Relaxed structures: FrNbN2

In FrNbN2, every Nb atom was replaced by As or Bi. Each began in the structure of FrNbN2, and the atoms and the lattice relaxed within its symmetry.

FrNbN2 (Fd-3m), relaxed in r2SCAN (our DFT code):
{"group": "Fd-3m", "origin": 2, "cell": {"a": 8.924}, "sites": [["Fr", "8a", 0.125, 0.125, 0.125], ["N", "16d", 0, 0, 0.5], ["Nb", "8b", 0.125, 0.125, 0.625]]}

FrNbN2 (Fd-3m), relaxed in PBEsol (VASP):
{"group": "Fd-3m", "origin": 2, "cell": {"a": 8.878}, "sites": [["Fr", "8a", 0.125, 0.125, 0.125], ["N", "16d", 0, 0, 0.5], ["Nb", "8b", 0.125, 0.125, 0.625]]}

FrNbN2 (Fd-3m), relaxed in LDA+SOC (our DFT code):
{"group": "Fd-3m", "origin": 2, "cell": {"a": 8.819}, "sites": [["Fr", "8a", 0.125, 0.125, 0.125], ["N", "16d", 0, 0, 0.5], ["Nb", "8b", 0.125, 0.125, 0.625]]}

FrNbN2 (Fd-3m), relaxed in rMS-RPBEl (VASP):
{"group": "Fd-3m", "origin": 2, "cell": {"a": 8.964}, "sites": [["Fr", "8a", 0.125, 0.125, 0.125], ["N", "16d", 0, 0, 0.5], ["Nb", "8b", 0.125, 0.125, 0.625]]}

FrNbN2 (Fd-3m), relaxed in HSE06 (our DFT code):
{"group": "Fd-3m", "origin": 2, "cell": {"a": 8.89}, "sites": [["Fr", "8a", 0.125, 0.125, 0.125], ["N", "16d", 0, 0, 0.5], ["Nb", "8b", 0.125, 0.125, 0.625]]}

FrAsN2 (Fd-3m), relaxed in PBEsol (VASP):
{"group": "Fd-3m", "origin": 2, "cell": {"a": 8.209}, "sites": [["As", "8b", 0.125, 0.125, 0.625], ["Fr", "8a", 0.125, 0.125, 0.125], ["N", "16d", 0, 0, 0.5]]}

FrAsN2 (Fd-3m), relaxed in LDA+SOC (our DFT code):
{"group": "Fd-3m", "origin": 2, "cell": {"a": 8.104}, "sites": [["As", "8b", 0.125, 0.125, 0.625], ["Fr", "8a", 0.125, 0.125, 0.125], ["N", "16d", 0, 0, 0.5]]}

FrAsN2 (Fd-3m), relaxed in rMS-RPBEl (VASP):
{"group": "Fd-3m", "origin": 2, "cell": {"a": 8.311}, "sites": [["As", "8b", 0.125, 0.125, 0.625], ["Fr", "8a", 0.125, 0.125, 0.125], ["N", "16d", 0, 0, 0.5]]}

FrAsN2 (Fd-3m), relaxed in HSE06 (our DFT code):
{"group": "Fd-3m", "origin": 2, "cell": {"a": 8.155}, "sites": [["As", "8b", 0.125, 0.125, 0.625], ["Fr", "8a", 0.125, 0.125, 0.125], ["N", "16d", 0, 0, 0.5]]}

FrBiN2 (Fd-3m), relaxed in PBEsol (VASP):
{"group": "Fd-3m", "origin": 2, "cell": {"a": 9.592}, "sites": [["Bi", "8b", 0.125, 0.125, 0.625], ["Fr", "8a", 0.125, 0.125, 0.125], ["N", "16d", 0, 0, 0.5]]}

FrBiN2 (Fd-3m), relaxed in LDA+SOC (our DFT code):
{"group": "Fd-3m", "origin": 2, "cell": {"a": 9.459}, "sites": [["Bi", "8b", 0.125, 0.125, 0.625], ["Fr", "8a", 0.125, 0.125, 0.125], ["N", "16d", 0, 0, 0.5]]}

FrBiN2 (Fd-3m), relaxed in rMS-RPBEl (VASP):
{"group": "Fd-3m", "origin": 2, "cell": {"a": 9.775}, "sites": [["Bi", "8b", 0.125, 0.125, 0.625], ["Fr", "8a", 0.125, 0.125, 0.125], ["N", "16d", 0, 0, 0.5]]}

FrBiN2 (Fd-3m), relaxed in HSE06 (our DFT code):
{"group": "Fd-3m", "origin": 2, "cell": {"a": 9.403}, "sites": [["Bi", "8b", 0.125, 0.125, 0.625], ["Fr", "8a", 0.125, 0.125, 0.125], ["N", "16d", 0, 0, 0.5]]}

FrBiN2 (Fd-3m), held on the lattice of FrNbN2, relaxed in r2SCAN (our DFT code):
{"group": "Fd-3m", "origin": 2, "cell": {"a": 8.924}, "sites": [["Bi", "8b", 0.125, 0.125, 0.625], ["Fr", "8a", 0.125, 0.125, 0.125], ["N", "16d", 0, 0, 0.5]]}

FrBiN2 (Fd-3m), held on the lattice of FrNbN2, relaxed in PBEsol (VASP):
{"group": "Fd-3m", "origin": 2, "cell": {"a": 8.878}, "sites": [["Bi", "8b", 0.125, 0.125, 0.625], ["Fr", "8a", 0.125, 0.125, 0.125], ["N", "16d", 0, 0, 0.5]]}

FrBiN2 (Fd-3m), held on the lattice of FrNbN2, relaxed in LDA+SOC (our DFT code):
{"group": "Fd-3m", "origin": 2, "cell": {"a": 8.819}, "sites": [["Bi", "8b", 0.125, 0.125, 0.625], ["Fr", "8a", 0.125, 0.125, 0.125], ["N", "16d", 0, 0, 0.5]]}

FrBiN2 (Fd-3m), held on the lattice of FrNbN2, relaxed in rMS-RPBEl (VASP):
{"group": "Fd-3m", "origin": 2, "cell": {"a": 8.964}, "sites": [["Bi", "8b", 0.125, 0.125, 0.625], ["Fr", "8a", 0.125, 0.125, 0.125], ["N", "16d", 0, 0, 0.5]]}

FrBiN2 (Fd-3m), held on the lattice of FrNbN2, relaxed in HSE06 (our DFT code):
{"group": "Fd-3m", "origin": 2, "cell": {"a": 8.89}, "sites": [["Bi", "8b", 0.125, 0.125, 0.625], ["Fr", "8a", 0.125, 0.125, 0.125], ["N", "16d", 0, 0, 0.5]]}
